Relaxed structures: Fm-3m Al(100) on P-6m2 TaN(10-10)

1 cell of Al(100) on 1 of TaN(10-10), with [01-1] along [0001]; the film is strained by +4.2% and +2.4% in the plane and −3.1% along its normal. The learned potential PET-MAD placed the film on the substrate, for up to three pairs of terminations. DFT then relaxed up to 6 Å on each side of the interface, with the rest of the substrate held and the rest of the film rigid, and the same atoms of each slab alone.

The interface (Al6N5Ta5), relaxed in r2SCAN+rVV10:
16
Lattice="2.8808 0 0 0 2.9305 0 0 0 35.84" pbc="T T F"
Ta 0.001 0.002 6.763
N 1.439 1.467 7.597
Ta 0.002 1.465 9.281
N 1.438 2.929 10.132
Ta 0 0 11.814
N 1.44 1.465 12.66
Ta 0 1.466 14.35
N 1.44 0.001 15.203
Ta 0 0.001 16.883
N 1.44 1.467 17.626
Al 1.44 1.469 19.521
Al 0 0.005 21.318
Al 1.44 1.471 23.251
Al 2.88 0.006 25.248
Al 1.439 1.47 27.205
Al 2.877 0.002 29.181

The strained slab of Fm-3m Al(100) alone (Al6), relaxed in r2SCAN+rVV10:
6
Lattice="2.8808 0 0 0 2.9305 0 0 0 23.04" pbc="T T F"
Al 1.441 1.478 6.594
Al 0.001 0.012 8.539
Al 1.441 1.478 10.437
Al 0.001 0.013 12.502
Al 1.441 1.478 14.459
Al 2.879 0.009 16.435
